Relaxed structures: In0.25Al0.75N/Al0.625Ga0.375N on Al0.75Ga0.25N(10−10)

Each layer is strained to the substrate's lattice, and an alloy is one quasirandom cell.

Bulk In0.25Al0.75N, strained in its (10-10) plane (12 Al, 4 In and 16 N atoms), relaxed in r2SCAN+rVV10:
32
Lattice="10.046 0 0 0 6.244 0 0 -3.122 5.6719" pbc="T T T"
N 5.653 1.462 0.817
N 0.569 1.688 0.838
Al 3.75 1.555 0.904
Al 8.771 1.568 0.908
N 0.633 4.558 0.864
Al 3.688 4.686 0.936
Al 8.838 4.662 0.933
N 5.54 4.804 1.008
N 3.249 0.019 1.77
Al 6.303 0.006 1.845
In 1.177 0.02 1.918
N 8.232 -0.009 1.872
Al 1.228 3.109 1.868
N 3.146 3.104 1.907
N 8.355 3.119 1.928
In 6.24 3.119 1.957
N 5.893 -0.105 3.66
N 0.704 3.124 3.742
In 3.776 -0.022 3.776
Al 8.751 -0.026 3.782
Al 3.606 3.135 3.814
Al 8.875 3.127 3.768
N 0.583 -0.018 3.918
N 5.461 3.276 3.865
Al 6.299 -1.574 4.722
N 8.195 -1.603 4.733
N 8.404 1.576 4.744
N 3.039 -1.659 4.844
Al 1.188 -1.568 4.757
Al 1.18 1.554 4.753
In 6.299 1.614 4.77
N 3.065 1.653 4.827

Bulk Al0.625Ga0.375N, strained in its (10-10) plane (10 Al, 6 Ga and 16 N atoms), relaxed in r2SCAN+rVV10:
32
Lattice="10.046 0 0 0 6.244 0 0 -3.122 5.4361" pbc="T T T"
N 0.691 1.561 0.909
Al 3.74 1.561 0.908
N 5.641 1.561 0.939
Ga 8.792 1.56 0.915
N 0.691 4.683 0.909
Al 3.74 4.683 0.908
N 5.641 4.683 0.939
Ga 8.792 4.682 0.915
Al 1.253 0 1.813
N 3.138 0 1.775
Al 6.251 0 1.807
Al 1.253 3.122 1.813
N 3.138 3.122 1.775
Al 6.251 3.122 1.807
N 8.139 0 1.853
N 8.139 3.122 1.853
N 0.647 0 3.612
Ga 3.736 -0.001 3.624
N 5.672 0.001 3.586
Al 8.798 0 3.615
N 0.647 3.122 3.612
Ga 3.736 3.121 3.624
N 5.672 3.123 3.586
Al 8.798 3.122 3.615
Al 1.226 -1.561 4.528
Ga 6.281 -1.559 4.536
N 8.231 -1.561 4.496
Al 1.226 1.561 4.528
Ga 6.281 1.563 4.536
N 8.231 1.561 4.496
N 3.11 -1.561 4.574
N 3.11 1.561 4.574

A superlattice of the two layers (44 Al, 12 Ga, 8 In and 64 N atoms), relaxed in r2SCAN:
128
Lattice="10.046 0 0 0 6.244 0 0 0 22.2159" pbc="T T T"
N 0.612 1.7 0.849
N 0.613 4.537 0.845
N 5.623 4.806 0.849
N 5.632 1.44 0.895
Al 3.756 1.574 0.92
Al 3.753 4.668 0.908
Al 8.809 1.58 0.964
Al 8.812 4.657 0.958
N 3.266 6.241 1.728
Al 6.327 6.223 1.822
Al 1.247 3.121 1.878
N 3.17 3.122 1.917
In 6.254 3.144 1.92
In 1.189 6.239 1.894
N 8.257 6.238 1.897
N 8.367 3.119 1.965
N 5.895 6.106 3.636
N 0.719 3.126 3.748
In 3.779 6.217 3.749
Al 3.634 3.137 3.814
Al 8.889 3.127 3.783
N 5.489 3.27 3.845
Al 8.778 6.216 3.787
N 0.614 6.225 3.91
Al 1.203 1.556 4.748
In 6.306 1.59 4.743
N 8.414 1.57 4.74
N 8.212 4.643 4.735
Al 6.316 4.66 4.719
N 3.088 1.65 4.816
N 3.06 4.586 4.84
Al 1.209 4.674 4.759
N 0.648 1.441 6.533
N 5.665 4.583 6.489
N 0.588 4.803 6.514
Al 8.849 1.539 6.588
Al 3.707 1.565 6.599
Al 3.764 4.674 6.571
Al 8.786 4.69 6.569
N 5.561 1.673 6.668
N 3.256 3.138 7.437
Al 6.312 3.125 7.511
N 8.246 3.112 7.526
Al 1.244 6.232 7.53
In 1.182 3.138 7.612
N 3.163 6.226 7.569
In 6.247 6.236 7.645
N 8.36 6.242 7.566
N 5.885 3.025 9.327
N 0.707 0.005 9.398
Al 8.877 0.009 9.388
In 3.772 3.104 9.448
Al 8.756 3.099 9.42
Al 3.62 0.014 9.468
N 5.473 0.146 9.569
N 0.592 3.105 9.637
N 8.182 1.517 10.316
N 8.387 4.707 10.324
Al 1.197 1.529 10.44
Al 6.289 1.568 10.403
Al 1.192 4.705 10.435
N 3.047 1.451 10.496
In 6.288 4.718 10.486
N 3.078 4.793 10.49
N 0.647 1.544 12.247
Al 3.727 1.545 12.234
N 5.652 1.586 12.211
Ga 8.755 1.553 12.204
Ga 8.815 4.69 12.235
N 0.7 4.698 12.264
Al 3.676 4.706 12.278
N 5.556 4.688 12.442
Al 1.23 3.11 13.145
N 3.112 3.107 13.105
Al 1.236 0.012 13.173
N 3.115 0.023 13.152
Al 6.221 0.03 13.175
Al 6.226 3.115 13.179
N 8.123 3.126 13.162
N 8.114 6.242 13.174
N 0.631 3.121 14.948
N 5.655 3.11 14.95
Al 8.782 3.123 14.945
N 0.624 0.002 14.961
Ga 3.722 0.009 14.987
N 5.659 0.024 14.952
Al 8.777 0.002 14.951
Ga 3.715 3.119 14.963
N 8.221 1.565 15.842
N 8.215 4.683 15.837
Al 1.206 1.562 15.874
N 3.09 1.567 15.93
Ga 6.272 1.569 15.906
Al 1.209 4.684 15.869
N 3.096 4.682 15.92
Ga 6.262 4.686 15.877
N 0.679 1.558 17.688
Al 3.727 1.561 17.698
N 5.629 1.564 17.732
Ga 8.783 1.562 17.71
N 0.678 4.686 17.684
Al 3.729 4.685 17.693
N 5.632 4.683 17.718
Ga 8.779 4.683 17.705
N 3.127 0 18.568
Al 6.246 0.001 18.58
Al 1.245 3.123 18.579
N 3.131 3.124 18.557
Al 6.241 3.124 18.593
Al 1.241 6.243 18.601
N 8.136 0 18.664
N 8.128 3.123 18.659
N 5.667 0.004 20.339
N 0.645 0 20.407
Ga 3.728 -0.001 20.426
Al 8.797 0 20.444
N 0.636 3.119 20.356
Ga 3.734 3.121 20.404
N 5.675 3.119 20.374
Al 8.793 3.119 20.431
Ga 6.291 1.544 21.305
Al 1.215 1.585 21.299
Al 1.212 4.656 21.295
Ga 6.295 4.699 21.285
N 3.102 1.575 21.371
N 8.243 1.563 21.366
N 3.096 4.668 21.364
N 8.246 4.678 21.361
